Relaxed structures from a DFT study of the etch step (*N)2GeF2 + HCl(g) → (*N)GeClF2 + *NH (HCl breaking the Ge-N back bond; once the site has reacted with 1 HF; Ge in place of the reacting Si atom; the site also has a dative bond to *NH2) on β-Si3N4(0001) with 6.0 NH2 and 6.0 NH per nm²

They can include metastable forms, forms that only their symmetry keeps from distorting, and reference structures, such as a clean host or a free molecule. Many lattices were held, and may come from another functional. Learned potentials proposed many of the starting structures, and made any amorphous part.

A slab (1 Cl, 2 F, 1 Ge, 45 H, 68 N and 44 Si atoms), relaxed in r2SCAN+rVV10 with the first 60 atoms held:
161
Lattice="13.1581 0 0 -6.5791 11.3953 0 0 0 25" pbc="T T F"
H 10.907 0.976 6
H 6.859 1.361 6
H 1.971 1.461 6
H 4.328 4.775 6
H 0.28 5.159 6
H 8.55 5.26 6
H -2.251 8.573 6
H 6.859 8.958 6
H 1.971 9.058 6
H 4.546 1.866 6.36
H -0.657 2.727 6.36
H 9.269 3.005 6.359
H -2.033 5.664 6.36
H 5.922 6.525 6.36
H 2.689 6.803 6.359
H 4.546 9.463 6.36
H -0.657 10.323 6.36
H -3.89 10.602 6.359
N 8.772 0 7.197
Si 10.487 0.212 7.197
Si 7.731 1.379 7.197
Si 1.52 2.207 7.197
N -0.203 2.392 7.197
N 4.609 2.426 7.197
N 8.752 2.779 7.197
N 2.193 3.798 7.197
Si 3.908 4.011 7.197
Si 1.152 5.177 7.197
Si 8.099 6.006 7.197
N -1.97 6.225 7.197
N 6.376 6.191 7.197
N 2.173 6.577 7.197
N -4.386 7.597 7.197
Si -2.672 7.809 7.197
Si 7.731 8.975 7.197
Si 1.52 9.804 7.197
N -0.203 9.989 7.197
N 4.609 10.023 7.197
N -4.406 10.375 7.197
N 4.386 0 8.649
N 10.985 1.02 8.649
N 1.97 1.372 8.649
N 6.783 1.406 8.649
Si 5.059 1.591 8.649
Si -1.152 2.42 8.649
Si 9.251 3.586 8.649
N -2.193 3.799 8.649
N 4.406 4.818 8.649
N 0.203 5.205 8.649
N 8.549 5.171 8.649
Si -1.52 5.389 8.649
Si 5.427 6.218 8.649
Si 2.672 7.384 8.649
N 4.386 7.597 8.649
N -2.173 8.617 8.649
N 1.97 8.969 8.649
N 6.782 9.003 8.649
Si 5.059 9.188 8.649
Si -1.152 10.017 8.649
Si -3.908 11.183 8.649
Si 10.501 0.196 10.106
Si 7.744 1.379 10.097
Si 1.505 2.192 10.128
N -0.224 2.411 10.11
N 4.621 2.421 10.087
N 8.757 2.787 10.09
Si 3.913 3.999 10.104
Si 1.16 5.182 10.102
Si 8.077 6.011 10.098
N -1.951 6.228 10.081
N 6.352 6.185 10.094
N 2.176 6.587 10.094
N 8.771 7.592 10.114
Si -2.67 7.809 10.102
Si 7.739 8.979 10.099
Si 1.507 9.803 10.103
N -0.214 9.989 10.091
N 4.628 10.014 10.096
N -4.379 10.368 10.088
N 2.206 11.392 10.126
N 2.19 3.785 10.175
N 6.811 1.405 11.545
Si 5.098 1.596 11.54
Si -1.238 2.455 11.506
Si 9.204 3.62 11.545
Si -1.521 5.413 11.539
Si 2.675 7.406 11.549
N -2.177 8.61 11.548
N 6.802 9.003 11.549
N 4.408 0.015 11.626
N 11.004 1.006 11.575
N 1.917 1.313 11.562
N 10.921 3.837 11.6
N 4.372 4.822 11.554
N 0.21 5.179 11.557
N 8.506 5.184 11.55
Si 5.409 6.212 11.557
N 4.387 7.604 11.639
N 1.95 8.97 11.554
Si 5.09 9.185 11.556
Si -1.16 10.003 11.555
Si -3.877 11.159 11.55
N 4.633 2.501 12.9
N 8.733 2.729 12.92
N 6.409 6.211 12.937
N -2.029 6.276 12.904
N 2.188 6.515 12.924
N -0.156 10.001 12.935
N 4.575 10.049 12.932
N -4.343 10.275 12.92
Si 10.46 0.2 13.033
Si 7.715 1.361 13.023
N -0.343 2.595 13.04
Si 3.954 4.041 13.041
Si 1.105 5.224 13.036
Si 8.104 6.017 13.02
Si -2.699 7.846 13.035
Si 7.73 8.966 13.023
Si 1.535 9.795 13.027
N 8.76 7.596 13.141
Ge 1.469 1.91 13.239
N 2.182 11.393 13.159
N 2.165 3.781 13.386
H -0.424 3.546 13.455
H 4.306 1.881 13.639
H -2.379 5.647 13.626
H 2.925 6.482 13.633
H 6.059 6.873 13.631
H 4.214 9.411 13.641
H -0.523 10.632 13.646
H -0.934 2.04 13.706
H 9.293 2.975 13.728
H -4.121 10.749 13.79
F 0.557 0.62 14.133
F 2.783 1.356 14.328
N 6.749 1.304 14.442
N 4.334 4.945 14.433
N 0.072 5.131 14.387
N 8.653 5.188 14.435
N 6.747 8.908 14.432
N 2.108 8.982 14.429
N 10.998 1.011 14.467
H 2.17 3.799 14.482
H -0.584 5.883 14.537
N -2.175 8.485 14.532
H 5.3 5.181 14.602
H 1.797 8.044 14.64
H -1.198 8.732 14.605
H 6.187 9.726 14.626
H 6.106 2.047 14.67
H 8.136 4.376 14.741
H 11.813 0.632 14.934
H -2.738 9.188 14.991
H 10.301 1.3 15.138
H 8.837 5.802 15.22
H 7.169 0.903 15.269
H 3.829 4.694 15.289
H 0.528 4.822 15.259
H 7.249 8.622 15.264
H 2.175 9.541 15.268
Cl 2.053 3.817 16.41

A slab (1 Cl, 2 F, 1 Ge, 45 H, 68 N and 44 Si atoms), relaxed in r2SCAN+rVV10 with the first 60 atoms held:
161
Lattice="13.1581 0 0 -6.5791 11.3953 0 0 0 25" pbc="T T F"
H 10.907 0.976 6
H 6.859 1.361 6
H 1.971 1.461 6
H 4.328 4.775 6
H 0.28 5.159 6
H 8.55 5.26 6
H -2.251 8.573 6
H 6.859 8.958 6
H 1.971 9.058 6
H 4.546 1.866 6.36
H -0.657 2.727 6.36
H 9.269 3.005 6.359
H -2.033 5.664 6.36
H 5.922 6.525 6.36
H 2.689 6.803 6.359
H 4.546 9.463 6.36
H -0.657 10.323 6.36
H -3.89 10.602 6.359
N 8.772 0 7.197
Si 10.487 0.212 7.197
Si 7.731 1.379 7.197
Si 1.52 2.207 7.197
N -0.203 2.392 7.197
N 4.609 2.426 7.197
N 8.752 2.779 7.197
N 2.193 3.798 7.197
Si 3.908 4.011 7.197
Si 1.152 5.177 7.197
Si 8.099 6.006 7.197
N -1.97 6.225 7.197
N 6.376 6.191 7.197
N 2.173 6.577 7.197
N -4.386 7.597 7.197
Si -2.672 7.809 7.197
Si 7.731 8.975 7.197
Si 1.52 9.804 7.197
N -0.203 9.989 7.197
N 4.609 10.023 7.197
N -4.406 10.375 7.197
N 4.386 0 8.649
N 10.985 1.02 8.649
N 1.97 1.372 8.649
N 6.783 1.406 8.649
Si 5.059 1.591 8.649
Si -1.152 2.42 8.649
Si 9.251 3.586 8.649
N -2.193 3.799 8.649
N 4.406 4.818 8.649
N 0.203 5.205 8.649
N 8.549 5.171 8.649
Si -1.52 5.389 8.649
Si 5.427 6.218 8.649
Si 2.672 7.384 8.649
N 4.386 7.597 8.649
N -2.173 8.617 8.649
N 1.97 8.969 8.649
N 6.782 9.003 8.649
Si 5.059 9.188 8.649
Si -1.152 10.017 8.649
Si -3.908 11.183 8.649
Si 10.498 0.193 10.105
Si 7.743 1.38 10.095
N -0.226 2.411 10.108
N 4.624 2.423 10.087
N 8.756 2.786 10.087
Si 3.911 3.997 10.101
Si 1.162 5.176 10.1
Si 8.078 6.012 10.098
N -1.953 6.225 10.08
N 6.353 6.184 10.094
N 2.177 6.583 10.091
N 8.772 7.593 10.116
Si -2.667 7.808 10.101
Si 7.742 8.984 10.098
Si 1.503 9.805 10.1
N -0.216 9.99 10.09
N 4.628 10.012 10.096
N -4.381 10.374 10.09
N 2.203 11.392 10.125
Si 1.505 2.177 10.155
N 2.19 3.781 10.182
N 6.811 1.412 11.545
Si 5.096 1.591 11.536
Si -1.249 2.445 11.493
Si 9.203 3.616 11.541
N 8.495 5.176 11.55
Si -1.522 5.411 11.538
Si 2.678 7.413 11.537
N -2.164 8.598 11.546
N 1.949 8.973 11.55
N 6.805 9 11.549
N 4.405 0.016 11.615
N 10.998 0.997 11.575
N 1.894 1.319 11.607
N 10.917 3.835 11.59
N 4.378 4.819 11.556
N 0.212 5.181 11.558
Si 5.412 6.213 11.556
N 4.39 7.603 11.633
Si 5.094 9.184 11.555
Si -1.167 10.004 11.552
Si -3.889 11.173 11.559
N 4.625 2.486 12.906
N 8.738 2.726 12.92
N 6.399 6.204 12.95
N -2.024 6.271 12.907
N 2.19 6.525 12.909
N -0.158 10.01 12.93
N 4.562 10.033 12.93
N -4.274 10.208 12.902
Si 10.47 0.19 13.039
Si 7.72 1.357 13.019
N -0.383 2.596 13.033
Si 3.948 4.025 13.022
Si 1.113 5.235 13.029
Si 8.099 5.999 13.023
Si -2.702 7.843 13.031
Si 7.742 8.953 13.016
Si 1.532 9.799 13.02
N 8.758 7.571 13.145
N 2.187 11.392 13.165
Ge 1.375 1.847 13.357
H -0.44 3.557 13.399
N 2.17 3.783 13.363
H 4.238 1.847 13.6
H -2.385 5.644 13.624
H 2.904 6.527 13.637
H 6.077 6.908 13.619
H 4.211 9.394 13.642
H -0.517 10.653 13.635
H -1 2.088 13.714
H 9.355 2.913 13.701
F 0.424 0.386 13.825
H -4.08 10.702 13.765
F 2.797 1.165 14.245
N 6.745 1.3 14.435
H 2.141 3.78 14.398
N 4.333 4.912 14.446
N 0.142 5.222 14.415
N 8.656 5.168 14.433
N 6.753 8.901 14.425
N 2.088 8.971 14.426
N 10.985 1.007 14.476
N -2.161 8.471 14.534
H 6.082 2.035 14.628
H 5.3 5.183 14.563
H -0.553 5.935 14.573
H 1.728 8.049 14.629
H -1.185 8.739 14.563
H 6.217 9.738 14.611
H 8.186 4.319 14.714
H 11.843 0.71 14.93
H -2.713 9.199 14.968
H 10.284 1.257 15.158
H 0.31 4.597 15.201
H 8.81 5.774 15.23
H 7.177 0.944 15.275
H 3.938 4.579 15.318
H 7.265 8.628 15.256
H 2.135 9.534 15.266
Cl 0.88 2.528 15.806

A slab (1 Cl, 2 F, 1 Ge, 45 H, 68 N and 44 Si atoms), relaxed in r2SCAN+rVV10 with the first 60 atoms held:
161
Lattice="13.1581 0 0 -6.5791 11.3953 0 0 0 25" pbc="T T F"
H 10.907 0.976 6
H 6.859 1.361 6
H 1.971 1.461 6
H 4.328 4.775 6
H 0.28 5.159 6
H 8.55 5.26 6
H -2.251 8.573 6
H 6.859 8.958 6
H 1.971 9.058 6
H 4.546 1.866 6.36
H -0.657 2.727 6.36
H 9.269 3.005 6.359
H -2.033 5.664 6.36
H 5.922 6.525 6.36
H 2.689 6.803 6.359
H 4.546 9.463 6.36
H -0.657 10.323 6.36
H -3.89 10.602 6.359
N 8.772 0 7.197
Si 10.487 0.212 7.197
Si 7.731 1.379 7.197
Si 1.52 2.207 7.197
N -0.203 2.392 7.197
N 4.609 2.426 7.197
N 8.752 2.779 7.197
N 2.193 3.798 7.197
Si 3.908 4.011 7.197
Si 1.152 5.177 7.197
Si 8.099 6.006 7.197
N -1.97 6.225 7.197
N 6.376 6.191 7.197
N 2.173 6.577 7.197
N -4.386 7.597 7.197
Si -2.672 7.809 7.197
Si 7.731 8.975 7.197
Si 1.52 9.804 7.197
N -0.203 9.989 7.197
N 4.609 10.023 7.197
N -4.406 10.375 7.197
N 4.386 0 8.649
N 10.985 1.02 8.649
N 1.97 1.372 8.649
N 6.783 1.406 8.649
Si 5.059 1.591 8.649
Si -1.152 2.42 8.649
Si 9.251 3.586 8.649
N -2.193 3.799 8.649
N 4.406 4.818 8.649
N 0.203 5.205 8.649
N 8.549 5.171 8.649
Si -1.52 5.389 8.649
Si 5.427 6.218 8.649
Si 2.672 7.384 8.649
N 4.386 7.597 8.649
N -2.173 8.617 8.649
N 1.97 8.969 8.649
N 6.782 9.003 8.649
Si 5.059 9.188 8.649
Si -1.152 10.017 8.649
Si -3.908 11.183 8.649
Si 10.501 0.196 10.106
Si 7.744 1.379 10.096
Si 1.505 2.191 10.128
N -0.224 2.411 10.11
N 4.621 2.42 10.088
N 8.756 2.788 10.09
Si 3.913 3.999 10.104
Si 1.16 5.182 10.102
Si 8.076 6.011 10.098
N -1.952 6.228 10.081
N 6.351 6.185 10.095
N 2.176 6.586 10.094
N 8.771 7.592 10.115
Si -2.67 7.809 10.101
Si 7.739 8.978 10.099
Si 1.507 9.803 10.103
N -0.214 9.988 10.091
N 4.627 10.013 10.096
N -4.378 10.366 10.088
N 2.206 11.392 10.128
N 2.19 3.785 10.174
N 6.811 1.405 11.546
Si 5.098 1.595 11.541
Si -1.24 2.455 11.505
Si 9.204 3.62 11.545
Si -1.522 5.413 11.54
Si 2.674 7.406 11.549
N -2.177 8.609 11.548
N 6.802 9.003 11.549
Si -3.877 11.158 11.55
N 4.409 0.014 11.627
N 11.004 1.005 11.575
N 1.916 1.312 11.561
N 10.92 3.837 11.6
N 4.371 4.82 11.555
N 0.21 5.18 11.557
N 8.503 5.184 11.551
Si 5.407 6.211 11.558
N 4.386 7.603 11.641
N 1.951 8.97 11.554
Si 5.09 9.184 11.556
Si -1.159 10.002 11.556
N 4.633 2.499 12.903
N 8.733 2.73 12.921
N 6.406 6.209 12.94
N -2.03 6.275 12.905
N 2.186 6.515 12.925
N -0.155 10.002 12.935
N 4.576 10.048 12.932
N -4.342 10.273 12.92
Si 10.463 0.199 13.034
Si 7.717 1.36 13.023
N -0.345 2.596 13.039
Si 3.951 4.038 13.042
Si 1.105 5.222 13.035
Si 8.101 6.016 13.021
Si -2.701 7.845 13.034
Si 7.729 8.965 13.023
Si 1.536 9.796 13.026
N 8.758 7.595 13.142
Ge 1.465 1.906 13.238
N 2.185 11.393 13.161
N 2.163 3.777 13.383
H -0.423 3.55 13.451
H 4.307 1.878 13.641
H -2.383 5.646 13.625
H 2.922 6.482 13.635
H 6.055 6.869 13.635
H 4.218 9.408 13.642
H -0.521 10.634 13.645
H -0.939 2.048 13.705
H 9.308 2.962 13.723
H -4.12 10.748 13.788
F 0.549 0.615 14.127
F 2.779 1.348 14.323
N 6.752 1.299 14.443
N 4.325 4.941 14.438
N 0.07 5.124 14.385
N 8.653 5.189 14.435
N 6.748 8.909 14.433
N 2.111 8.982 14.427
N 10.994 1.011 14.469
H 2.165 3.788 14.479
H -0.586 5.875 14.54
N -2.177 8.486 14.532
H 5.29 5.173 14.614
H 1.795 8.047 14.639
H -1.197 8.728 14.598
H 6.193 9.732 14.627
H 6.113 2.045 14.671
H 8.141 4.371 14.736
H 11.821 0.647 14.93
H -2.732 9.203 14.975
H 10.292 1.275 15.145
H 8.826 5.804 15.221
H 7.18 0.903 15.268
H 3.82 4.678 15.29
H 0.516 4.798 15.254
H 7.253 8.624 15.263
H 2.187 9.544 15.264
Cl 2.027 3.76 16.399

A slab (1 Cl, 2 F, 1 Ge, 45 H, 68 N and 44 Si atoms), relaxed in r2SCAN+rVV10 with the first 60 atoms held:
161
Lattice="13.1581 0 0 -6.5791 11.3953 0 0 0 25" pbc="T T F"
H 10.907 0.976 6
H 6.859 1.361 6
H 1.971 1.461 6
H 4.328 4.775 6
H 0.28 5.159 6
H 8.55 5.26 6
H -2.251 8.573 6
H 6.859 8.958 6
H 1.971 9.058 6
H 4.546 1.866 6.36
H -0.657 2.727 6.36
H 9.269 3.005 6.359
H -2.033 5.664 6.36
H 5.922 6.525 6.36
H 2.689 6.803 6.359
H 4.546 9.463 6.36
H -0.657 10.323 6.36
H -3.89 10.602 6.359
N 8.772 0 7.197
Si 10.487 0.212 7.197
Si 7.731 1.379 7.197
Si 1.52 2.207 7.197
N -0.203 2.392 7.197
N 4.609 2.426 7.197
N 8.752 2.779 7.197
N 2.193 3.798 7.197
Si 3.908 4.011 7.197
Si 1.152 5.177 7.197
Si 8.099 6.006 7.197
N -1.97 6.225 7.197
N 6.376 6.191 7.197
N 2.173 6.577 7.197
N -4.386 7.597 7.197
Si -2.672 7.809 7.197
Si 7.731 8.975 7.197
Si 1.52 9.804 7.197
N -0.203 9.989 7.197
N 4.609 10.023 7.197
N -4.406 10.375 7.197
N 4.386 0 8.649
N 10.985 1.02 8.649
N 1.97 1.372 8.649
N 6.783 1.406 8.649
Si 5.059 1.591 8.649
Si -1.152 2.42 8.649
Si 9.251 3.586 8.649
N -2.193 3.799 8.649
N 4.406 4.818 8.649
N 0.203 5.205 8.649
N 8.549 5.171 8.649
Si -1.52 5.389 8.649
Si 5.427 6.218 8.649
Si 2.672 7.384 8.649
N 4.386 7.597 8.649
N -2.173 8.617 8.649
N 1.97 8.969 8.649
N 6.782 9.003 8.649
Si 5.059 9.188 8.649
Si -1.152 10.017 8.649
Si -3.908 11.183 8.649
Si 10.501 0.194 10.103
Si 7.745 1.378 10.094
Si 1.511 2.195 10.129
N -0.222 2.407 10.105
N 4.622 2.422 10.087
N 8.756 2.788 10.09
N 2.189 3.786 10.141
Si 3.909 4.003 10.104
Si 1.158 5.18 10.104
Si 8.075 6.013 10.096
N -1.951 6.23 10.084
N 6.352 6.187 10.095
N 2.173 6.588 10.094
N 8.772 7.593 10.115
Si -2.669 7.809 10.102
Si 7.739 8.979 10.098
Si 1.507 9.8 10.103
N -0.215 9.987 10.093
N 4.628 10.012 10.096
N -4.379 10.369 10.094
N 2.206 11.389 10.127
N 6.815 1.399 11.543
Si 5.1 1.602 11.54
Si -1.241 2.458 11.493
Si 9.206 3.624 11.541
Si -1.51 5.417 11.543
N 6.801 8.997 11.549
N 4.407 0.017 11.634
N 11.002 1.006 11.572
N 1.923 1.315 11.572
N 10.919 3.842 11.595
N 4.37 4.82 11.554
N 0.211 5.185 11.563
N 8.503 5.187 11.551
Si 5.404 6.202 11.559
Si 2.67 7.397 11.554
N 4.385 7.599 11.644
N -2.18 8.612 11.552
N 1.952 8.969 11.556
Si 5.089 9.177 11.553
Si -1.162 10.006 11.556
Si -3.882 11.165 11.557
N 4.665 2.516 12.902
N 8.736 2.734 12.92
N 6.404 6.204 12.945
N -2.013 6.273 12.922
N 2.182 6.514 12.935
N -0.154 10.01 12.936
N 4.581 10.046 12.931
N -4.367 10.296 12.937
Si 10.467 0.197 13.028
Si 7.722 1.363 13.016
N -0.34 2.594 13.01
Si 3.89 4.026 13.03
Si 1.157 5.16 13.03
Si 8.1 6.019 13.017
Si -2.694 7.841 13.037
Si 7.727 8.966 13.022
Si 1.537 9.799 13.02
N 8.761 7.598 13.144
N 8.768 0.001 13.166
Ge 1.525 2.035 13.222
N 2.173 3.775 13.239
H -0.448 3.536 13.428
H -2.386 5.643 13.63
H 2.935 6.473 13.625
H 6.055 6.869 13.636
H 4.202 9.409 13.634
H -0.514 10.656 13.638
H 4.392 1.89 13.652
H -0.896 2.022 13.677
H 9.339 2.936 13.709
H -4.205 10.796 13.804
F 0.674 0.794 14.269
N 6.757 1.306 14.443
F 2.868 1.46 14.438
N 4.3 4.928 14.439
N 0.121 5.086 14.407
N 8.665 5.192 14.431
N 6.747 8.909 14.437
N 2.111 8.98 14.422
N 11.011 0.995 14.469
N -2.174 8.499 14.533
H 5.272 5.14 14.612
H -0.526 5.843 14.583
H 1.802 8.032 14.59
H -1.193 8.75 14.568
H 6.154 9.708 14.61
H 6.149 2.08 14.668
H 8.172 4.356 14.712
H 11.852 0.647 14.916
H -2.718 9.263 14.913
H 10.318 1.256 15.154
H 8.803 5.806 15.225
H 7.205 0.929 15.267
H 3.819 4.632 15.281
H 0.564 4.748 15.254
H 7.263 8.661 15.272
H 2.125 9.524 15.274
H 2.527 2.245 15.813
Cl 2.217 3.017 16.841

A slab (1 Cl, 2 F, 1 Ge, 45 H, 68 N and 44 Si atoms), relaxed in r2SCAN+rVV10 with the first 60 atoms held:
161
Lattice="13.1581 0 0 -6.5791 11.3953 0 0 0 25" pbc="T T F"
H 10.907 0.976 6
H 6.859 1.361 6
H 1.971 1.461 6
H 4.328 4.775 6
H 0.28 5.159 6
H 8.55 5.26 6
H -2.251 8.573 6
H 6.859 8.958 6
H 1.971 9.058 6
H 4.546 1.866 6.36
H -0.657 2.727 6.36
H 9.269 3.005 6.359
H -2.033 5.664 6.36
H 5.922 6.525 6.36
H 2.689 6.803 6.359
H 4.546 9.463 6.36
H -0.657 10.323 6.36
H -3.89 10.602 6.359
N 8.772 0 7.197
Si 10.487 0.212 7.197
Si 7.731 1.379 7.197
Si 1.52 2.207 7.197
N -0.203 2.392 7.197
N 4.609 2.426 7.197
N 8.752 2.779 7.197
N 2.193 3.798 7.197
Si 3.908 4.011 7.197
Si 1.152 5.177 7.197
Si 8.099 6.006 7.197
N -1.97 6.225 7.197
N 6.376 6.191 7.197
N 2.173 6.577 7.197
N -4.386 7.597 7.197
Si -2.672 7.809 7.197
Si 7.731 8.975 7.197
Si 1.52 9.804 7.197
N -0.203 9.989 7.197
N 4.609 10.023 7.197
N -4.406 10.375 7.197
N 4.386 0 8.649
N 10.985 1.02 8.649
N 1.97 1.372 8.649
N 6.783 1.406 8.649
Si 5.059 1.591 8.649
Si -1.152 2.42 8.649
Si 9.251 3.586 8.649
N -2.193 3.799 8.649
N 4.406 4.818 8.649
N 0.203 5.205 8.649
N 8.549 5.171 8.649
Si -1.52 5.389 8.649
Si 5.427 6.218 8.649
Si 2.672 7.384 8.649
N 4.386 7.597 8.649
N -2.173 8.617 8.649
N 1.97 8.969 8.649
N 6.782 9.003 8.649
Si 5.059 9.188 8.649
Si -1.152 10.017 8.649
Si -3.908 11.183 8.649
N 8.789 0.005 10.137
Si 10.511 0.206 10.116
Si 7.743 1.387 10.097
Si 1.51 2.205 10.102
N -0.219 2.393 10.129
N 4.626 2.424 10.084
N 8.77 2.784 10.093
N 2.19 3.793 10.149
Si 3.91 4.003 10.108
Si 1.159 5.186 10.107
Si 8.076 6 10.101
N -1.962 6.219 10.079
N 6.349 6.167 10.1
N 2.179 6.589 10.089
N 8.766 7.585 10.115
Si -2.675 7.8 10.097
Si 7.735 8.972 10.096
Si 1.512 9.809 10.1
N -0.212 9.99 10.092
N 4.626 10.016 10.098
N -4.397 10.369 10.089
N 2.005 1.341 11.492
N 6.797 1.421 11.544
Si 5.081 1.588 11.534
Si 9.24 3.606 11.548
N 8.528 5.17 11.547
Si -1.513 5.406 11.536
Si 2.683 7.407 11.538
N -2.187 8.607 11.542
N 1.955 8.971 11.547
N 6.794 8.992 11.543
Si -3.888 11.16 11.544
N 11.028 0.997 11.606
Si -1.164 2.427 11.581
N -2.194 3.809 11.633
N 4.356 4.807 11.577
N 0.21 5.212 11.561
Si 5.403 6.188 11.565
N 4.396 7.597 11.635
Si 5.087 9.179 11.554
Si -1.164 9.993 11.552
N -2.173 11.392 11.64
H 2.511 1.994 12.087
N 4.508 2.461 12.876
N 8.741 2.718 12.92
N 6.415 6.18 12.938
N -2.061 6.271 12.884
N 2.209 6.536 12.916
N -0.168 9.98 12.939
N 4.567 10.037 12.943
N -4.404 10.298 12.917
Si 10.436 0.184 13.039
Si 7.707 1.36 13.011
Si 1.12 5.244 13.045
Si 8.112 6.003 13.012
Si -2.711 7.841 13.021
Si 7.71 8.95 13.016
Si 1.524 9.783 13.016
Si 3.849 4.029 13.061
N 8.752 7.593 13.14
N 2.156 11.383 13.142
N -0.374 2.585 13.243
N 2.119 3.852 13.337
H -0.598 3.559 13.522
H 4.251 1.849 13.644
H -2.39 5.645 13.615
H 2.947 6.506 13.62
H 6.081 6.856 13.629
H 4.171 9.389 13.626
H -0.518 10.644 13.628
H 9.333 2.92 13.717
H -1.067 2.057 13.832
H -4.163 10.749 13.791
Ge 1.372 2.483 14.343
N 6.716 1.316 14.417
N 8.674 5.182 14.429
N 0.048 5.342 14.372
H -0.596 6.117 14.416
N 6.708 8.817 14.411
N 2.109 8.98 14.423
N 10.87 0.992 14.509
N 4.36 4.902 14.452
N -2.189 8.489 14.52
H 6.065 2.063 14.613
H 5.345 5.098 14.567
H 1.789 8.042 14.62
H -1.233 8.818 14.558
H 6.078 9.583 14.603
H 8.177 4.354 14.726
F 2.981 1.948 14.962
H -2.794 9.142 14.997
Cl 0.723 0.472 15.135
H 11.648 0.628 15.051
H 10.107 1.246 15.12
H 8.842 5.796 15.217
H 7.22 8.567 15.249
H 7.12 0.939 15.262
H 3.93 4.593 15.315
H 0.366 5.026 15.277
H 2.145 9.544 15.262
F 0.82 3.259 15.819

A slab (1 Cl, 2 F, 1 Ge, 45 H, 68 N and 44 Si atoms), relaxed in r2SCAN+rVV10 with the first 60 atoms held:
161
Lattice="13.1581 0 0 -6.5791 11.3953 0 0 0 25" pbc="T T F"
H 10.907 0.976 6
H 6.859 1.361 6
H 1.971 1.461 6
H 4.328 4.775 6
H 0.28 5.159 6
H 8.55 5.26 6
H -2.251 8.573 6
H 6.859 8.958 6
H 1.971 9.058 6
H 4.546 1.866 6.36
H -0.657 2.727 6.36
H 9.269 3.005 6.359
H -2.033 5.664 6.36
H 5.922 6.525 6.36
H 2.689 6.803 6.359
H 4.546 9.463 6.36
H -0.657 10.323 6.36
H -3.89 10.602 6.359
N 8.772 0 7.197
Si 10.487 0.212 7.197
Si 7.731 1.379 7.197
Si 1.52 2.207 7.197
N -0.203 2.392 7.197
N 4.609 2.426 7.197
N 8.752 2.779 7.197
N 2.193 3.798 7.197
Si 3.908 4.011 7.197
Si 1.152 5.177 7.197
Si 8.099 6.006 7.197
N -1.97 6.225 7.197
N 6.376 6.191 7.197
N 2.173 6.577 7.197
N -4.386 7.597 7.197
Si -2.672 7.809 7.197
Si 7.731 8.975 7.197
Si 1.52 9.804 7.197
N -0.203 9.989 7.197
N 4.609 10.023 7.197
N -4.406 10.375 7.197
N 4.386 0 8.649
N 10.985 1.02 8.649
N 1.97 1.372 8.649
N 6.783 1.406 8.649
Si 5.059 1.591 8.649
Si -1.152 2.42 8.649
Si 9.251 3.586 8.649
N -2.193 3.799 8.649
N 4.406 4.818 8.649
N 0.203 5.205 8.649
N 8.549 5.171 8.649
Si -1.52 5.389 8.649
Si 5.427 6.218 8.649
Si 2.672 7.384 8.649
N 4.386 7.597 8.649
N -2.173 8.617 8.649
N 1.97 8.969 8.649
N 6.782 9.003 8.649
Si 5.059 9.188 8.649
Si -1.152 10.017 8.649
Si -3.908 11.183 8.649
N 8.786 0.009 10.137
Si 10.507 0.208 10.115
Si 7.737 1.389 10.1
Si 1.508 2.206 10.115
N -0.225 2.408 10.135
N 4.598 2.413 10.087
N 8.765 2.787 10.094
N 2.186 3.793 10.145
Si 3.903 4.004 10.108
Si 1.157 5.187 10.108
Si 8.073 5.997 10.101
N -1.963 6.223 10.076
N 6.348 6.17 10.098
N 2.179 6.589 10.09
N 8.765 7.578 10.121
Si -2.677 7.804 10.096
Si 7.741 8.966 10.091
Si 1.511 9.812 10.098
N -0.212 9.993 10.089
N 4.624 10.019 10.096
N -4.356 10.328 10.069
N 1.893 1.269 11.513
N 6.787 1.428 11.545
Si 5.065 1.601 11.548
Si 9.226 3.612 11.549
Si -1.516 5.416 11.534
Si 2.683 7.413 11.537
N -2.183 8.609 11.543
N 1.954 8.977 11.546
N 6.797 9.005 11.539
Si -1.164 10 11.546
Si -3.876 11.139 11.525
N 4.399 0.006 11.626
N 11.026 1.003 11.603
Si -1.192 2.451 11.573
N 10.945 3.827 11.627
N 4.357 4.806 11.572
N 0.207 5.221 11.561
N 8.515 5.172 11.551
Si 5.4 6.189 11.562
N 4.396 7.601 11.63
Si 5.086 9.182 11.551
H 1.044 1.098 12.045
N 4.524 2.466 12.903
N 8.739 2.72 12.921
N 6.413 6.193 12.933
N -2.068 6.275 12.881
N 2.208 6.553 12.918
N -0.171 9.998 12.934
N 4.567 10.042 12.939
N -4.4 10.286 12.895
Si 10.435 0.189 13.038
Si 7.701 1.365 13.012
Si 1.116 5.264 13.047
Si 8.106 6.004 13.017
Si -2.711 7.845 13.021
Si 7.709 8.945 13.012
Si 1.521 9.791 13.014
Si 3.848 4.026 13.056
N 2.156 11.391 13.142
N -0.365 2.59 13.207
N 8.752 7.592 13.155
N 2.123 3.889 13.344
H -0.573 3.564 13.494
H 4.204 1.847 13.64
H -2.388 5.648 13.615
H 2.957 6.498 13.61
H 6.066 6.852 13.632
H 4.168 9.397 13.622
H -0.511 10.679 13.615
H 9.329 2.925 13.718
H -1.041 2.068 13.813
H -4.011 10.645 13.758
Ge 1.433 2.521 14.349
N 6.715 1.309 14.42
N 4.36 4.926 14.437
N 8.658 5.176 14.433
N 0.04 5.361 14.369
H -0.601 6.139 14.419
N 6.708 8.832 14.409
N 2.1 8.988 14.423
N 10.889 0.987 14.508
N -2.188 8.513 14.509
H 6.032 2.032 14.599
H 5.35 5.088 14.557
H 1.796 8.041 14.601
H -1.255 8.898 14.552
H 6.068 9.59 14.595
H 8.16 4.345 14.721
Cl 0.817 0.486 15.035
H 11.678 0.629 15.035
H 10.138 1.242 15.132
F 3.025 2.104 15.089
H -2.83 9.056 15.067
H 8.821 5.785 15.226
H 7.132 0.958 15.27
H 3.932 4.604 15.296
H 0.349 5.032 15.272
H 7.209 8.575 15.251
H 2.096 9.543 15.268
F 0.744 3.249 15.794
